Relaxed structures: PdAg2F6

One point defect at a time was put into PdAg2F6: F vacancy; Pd-on-Ag antisite. The perfect cell has 27 atoms. Its lattice was held, and the atoms relaxed.

PdAg2F6 (P-31m), relaxed in r2SCAN:
{"group": "P-31m", "cell": {"a": 5.488, "c": 4.891}, "sites": [["Ag", "2d", "1/3", "2/3", 0.5], ["F", "6k", 0, 0.2909, 0.2298], ["Pd", "1a", 0, 0, 0]]}

PdAg2F6 (P-31m), relaxed in PBEsol:
{"group": "P-31m", "cell": {"a": 5.436, "c": 4.915}, "sites": [["Ag", "2d", "1/3", "2/3", 0.5], ["F", "6k", 0, 0.2939, 0.231], ["Pd", "1a", 0, 0, 0]]}

A neutral F vacancy in PdAg2F6 (P-31m), 27-atom cell, spin-polarized, relaxed in r2SCAN:
26
Lattice="-2.7439 4.7526 4.8913 -2.7439 -4.7526 4.8913 5.4878 0 4.8913" pbc="T T T"
F -0.739 -1.382 3.742
F -0.739 1.382 3.742
F 1.656 0 3.827
Pd 0.009 0 4.896
F -1.861 -3.389 6.001
F -1.619 0 5.96
F 3.946 0 6.016
F -1.861 3.389 6.001
F 0.751 -1.402 6.052
F 0.751 1.402 6.052
Ag -2.756 -1.584 7.272
Ag 2.754 -1.562 7.338
Ag -2.756 1.584 7.272
Ag 2.754 1.562 7.338
Ag 0.01 -3.18 7.38
Ag 0.01 3.18 7.38
F 1.941 -3.396 8.632
F -3.857 0 8.637
F 1.687 0 8.59
F 1.941 3.396 8.632
F -0.925 -1.39 8.715
F -0.925 1.39 8.715
Pd -5.448 0 9.767
Pd -0.058 0 9.795
F 0.73 -1.399 10.937
F 0.73 1.399 10.937

A neutral F vacancy in PdAg2F6 (P-31m), 27-atom cell, spin-polarized, relaxed in PBEsol:
26
Lattice="-2.7181 4.7079 4.9146 -2.7181 -4.7079 4.9146 5.4363 0 4.9146" pbc="T T T"
F -0.775 -1.386 3.763
F 1.616 0 3.831
F -0.775 1.386 3.763
Pd -0.022 0 4.924
F -1.858 -3.347 6.038
F -1.64 0 6.021
F 3.862 0 6.027
F -1.858 3.347 6.038
F 0.728 -1.41 6.079
F 0.728 1.41 6.079
Ag 2.716 -1.566 7.338
Ag 2.716 1.566 7.338
Ag -0.002 -3.183 7.39
Ag -2.691 -1.574 7.368
Ag -2.691 1.574 7.368
Ag -0.002 3.183 7.39
F 1.895 -3.355 8.647
F 1.717 0 8.571
F 1.895 3.355 8.647
F -3.811 0 8.685
F -0.871 -1.388 8.78
F -0.871 1.388 8.78
Pd -5.417 0 9.806
Pd -0.004 0 9.859
F 0.791 -1.398 11.003
F 0.791 1.398 11.003

A neutral Pd-on-Ag antisite in PdAg2F6 (P-31m), 27-atom cell, spin-polarized, relaxed in r2SCAN:
{"group": "R32", "cell": {"a": 9.505, "c": 14.674}, "sites": [["Ag", "6c", 0, 0, 0.3471], ["Ag", "9d", 0, 0.3459, 0], ["F", "18f", 0.0806, 0.8543, 0.248], ["F", "18f", 0.0841, 0.5635, 0.2411], ["F", "18f", 0.1023, 0.8805, 0.9127], ["Pd", "3a", 0, 0, 0], ["Pd", "9e", 0, 0.6535, 0.5]]}

A neutral Pd-on-Ag antisite in PdAg2F6 (P-31m), 27-atom cell, spin-polarized, relaxed in PBEsol:
{"group": "R32", "cell": {"a": 9.416, "c": 14.744}, "sites": [["Ag", "6c", 0, 0, 0.3428], ["Ag", "9d", 0, 0.3413, 0], ["F", "18f", 0.0863, 0.8573, 0.2477], ["F", "18f", 0.0883, 0.5629, 0.242], ["F", "18f", 0.0981, 0.8769, 0.9125], ["Pd", "3a", 0, 0, 0], ["Pd", "9e", 0, 0.6575, 0.5]]}
